Relaxed structures from a DFT study of a single Cu adatom on monolayer MoS2 under 3% of biaxial tension

They can include metastable forms and reference structures, such as a clean host or a free molecule. Learned potentials proposed many of the starting structures, and made any amorphous part.

A clean slab (16 Mo and 32 S atoms), relaxed in r2SCAN+rVV10:
48
Lattice="13.0703 0 0 6.5351 11.3192 0 0 0 18.6" pbc="T T F"
S 1.634 0.943 2.029
S 4.901 0.943 2.029
S 8.169 0.943 2.029
S 11.437 0.943 2.029
S 3.268 3.773 2.029
S 6.535 3.773 2.029
S 9.803 3.773 2.029
S 13.07 3.773 2.029
S 4.901 6.603 2.029
S 8.169 6.603 2.029
S 11.437 6.603 2.029
S 14.704 6.603 2.029
S 6.535 9.433 2.029
S 9.803 9.433 2.029
S 13.07 9.433 2.029
S 16.338 9.433 2.029
Mo 0 0 3.555
Mo 3.268 0 3.555
Mo 6.535 0 3.555
Mo 9.803 0 3.555
Mo 1.634 2.83 3.555
Mo 4.901 2.83 3.555
Mo 8.169 2.83 3.555
Mo 11.437 2.83 3.555
Mo 3.268 5.66 3.555
Mo 6.535 5.66 3.555
Mo 9.803 5.66 3.555
Mo 13.07 5.66 3.555
Mo 4.901 8.489 3.555
Mo 8.169 8.489 3.555
Mo 11.437 8.489 3.555
Mo 14.704 8.489 3.555
S 1.634 0.943 5.082
S 4.901 0.943 5.082
S 8.169 0.943 5.082
S 11.437 0.943 5.082
S 3.268 3.773 5.082
S 6.535 3.773 5.082
S 9.803 3.773 5.082
S 13.07 3.773 5.082
S 4.901 6.603 5.082
S 8.169 6.603 5.082
S 11.437 6.603 5.082
S 14.704 6.603 5.082
S 6.535 9.433 5.082
S 9.803 9.433 5.082
S 13.07 9.433 5.082
S 16.338 9.433 5.082

A clean slab (16 Mo and 32 S atoms), relaxed in rev-vdW-DF2:
48
Lattice="13.0608 0 0 6.5304 11.3109 0 0 0 18.5864" pbc="T T F"
S 1.633 0.943 2.015
S 4.898 0.943 2.015
S 8.163 0.943 2.015
S 11.428 0.943 2.015
S 3.265 3.77 2.015
S 6.53 3.77 2.015
S 9.796 3.77 2.015
S 13.061 3.77 2.015
S 4.898 6.598 2.015
S 8.163 6.598 2.015
S 11.428 6.598 2.015
S 14.693 6.598 2.015
S 6.53 9.426 2.015
S 9.796 9.426 2.015
S 13.061 9.426 2.015
S 16.326 9.426 2.015
Mo 0 0 3.553
Mo 3.265 0 3.553
Mo 6.53 0 3.553
Mo 9.796 0 3.553
Mo 1.633 2.828 3.553
Mo 4.898 2.828 3.553
Mo 8.163 2.828 3.553
Mo 11.428 2.828 3.553
Mo 3.265 5.655 3.553
Mo 6.53 5.655 3.553
Mo 9.796 5.655 3.553
Mo 13.061 5.655 3.553
Mo 4.898 8.483 3.553
Mo 8.163 8.483 3.553
Mo 11.428 8.483 3.553
Mo 14.693 8.483 3.553
S 1.633 0.943 5.09
S 4.898 0.943 5.09
S 8.163 0.943 5.09
S 11.428 0.943 5.09
S 3.265 3.77 5.09
S 6.53 3.77 5.09
S 9.796 3.77 5.09
S 13.061 3.77 5.09
S 4.898 6.598 5.09
S 8.163 6.598 5.09
S 11.428 6.598 5.09
S 14.693 6.598 5.09
S 6.53 9.426 5.09
S 9.796 9.426 5.09
S 13.061 9.426 5.09
S 16.326 9.426 5.09

A clean slab (16 Mo and 32 S atoms), relaxed in PBEsol:
48
Lattice="12.9401 0 0 6.47 11.2065 0 0 0 18.4147" pbc="T T F"
S 1.617 0.934 1.993
S 4.853 0.934 1.993
S 8.088 0.934 1.993
S 11.323 0.934 1.993
S 3.235 3.736 1.993
S 6.47 3.736 1.993
S 9.705 3.736 1.993
S 12.94 3.736 1.993
S 4.853 6.537 1.993
S 8.088 6.537 1.993
S 11.323 6.537 1.993
S 14.558 6.537 1.993
S 6.47 9.339 1.993
S 9.705 9.339 1.993
S 12.94 9.339 1.993
S 16.175 9.339 1.993
Mo 0 0 3.52
Mo 3.235 0 3.52
Mo 6.47 0 3.52
Mo 9.705 0 3.52
Mo 1.618 2.802 3.52
Mo 4.853 2.802 3.52
Mo 8.088 2.802 3.52
Mo 11.323 2.802 3.52
Mo 3.235 5.603 3.52
Mo 6.47 5.603 3.52
Mo 9.705 5.603 3.52
Mo 12.94 5.603 3.52
Mo 4.853 8.405 3.52
Mo 8.088 8.405 3.52
Mo 11.323 8.405 3.52
Mo 14.558 8.405 3.52
S 1.617 0.934 5.047
S 4.853 0.934 5.047
S 8.088 0.934 5.047
S 11.323 0.934 5.047
S 3.235 3.736 5.047
S 6.47 3.736 5.047
S 9.705 3.736 5.047
S 12.94 3.736 5.047
S 4.853 6.537 5.047
S 8.088 6.537 5.047
S 11.323 6.537 5.047
S 14.558 6.537 5.047
S 6.47 9.339 5.047
S 9.705 9.339 5.047
S 12.94 9.339 5.047
S 16.175 9.339 5.047
